Computed properties of Be3Cd2STe4 (Cm)

Be3Cd2STe4 was derived from Zn5STe4 (Imm2; itself a constructed crystal) by replacing Zn by Be, then replacing 40% of the Be by Cd in an ordered pattern.

The geometry is from HSE06 (our DFT code, 420 eV cutoff) under symmetry constraints. Values from r2SCAN (our DFT code) and the machine-learned potential MACE-MPA-0 follow a separate relaxation.

Computing times, on virtual CPUs of a shared AMD EPYC server
Method | k-points | One run
HSE06 (our DFT code) | 4×4×4 | 2.7 min on 2 CPUs
r2SCAN (our DFT code) | 7×7×7 | 3.1 min on 2 CPUs
SCAN (VASP) | 7×7×7 | not given
MACE-MPA-0 | n/a | under 1 s on 1 CPU
One run is the wall time to compute the 10-atom cell from scratch, at fixed geometry with those k-points, plus any analysis of its bands, orbitals and charges, which differs between methods. Semilocal runs correct the energies, forces and stresses of HSE06 (our DFT code) for a coarse k-mesh, and a single run's time leaves them out.

Spin-orbit coupling is left out of the properties listed below, though the crystal holds Te. The formation energy's elemental references include the S8 molecule. The HSE06 k-mesh is coarse, which can put its gap about 0.05 eV off.

The crystal is monoclinic (Cm). Its primitive cell in extended XYZ format, in Å:
10
Lattice="-4.0699 0 0 0 -0.0605 -5.9028 2.0349 -10.4171 -3.0592" pbc="T T T"
S -2.035 -0.341 -4.852
Be 0 -0.091 -0.063
Be -2.035 -6.248 -3.248
Be -2.035 -1.834 -3.36
Cd 0 -4.099 -6.27
Cd 0 -8.741 -6.299
Te -2.035 -8.421 -4.407
Te 0 -1.721 -1.922
Te -2.035 -4.091 -4.392
Te 0 -6.333 -1.92

Method | Band gap (eV) | Formation energy (eV/atom) | Volume per atom (Å³) | Bulk modulus (GPa)
HSE06 | 1.96 | −0.534 | 24.95 | n/a
r2SCAN | 1.62 | −0.523 | 25.15 | n/a
MACE-MPA-0 | n/a | −0.408 | 25.69 | 49

In HSE06 the gap is nearly direct. PBEsol in our DFT code disagrees on the band gap, giving 1.11 eV. Local-orbital PBEsol+D3(BJ) in the program GPAW disagrees on the band gap, giving 1.12 eV.

At 0 K, HSE06 finds no imaginary vibration at the zone centre. Its HSE06 energy of mixing from Be5STe4 and Cd5STe4 in the Imm2 structure is +67 meV/atom.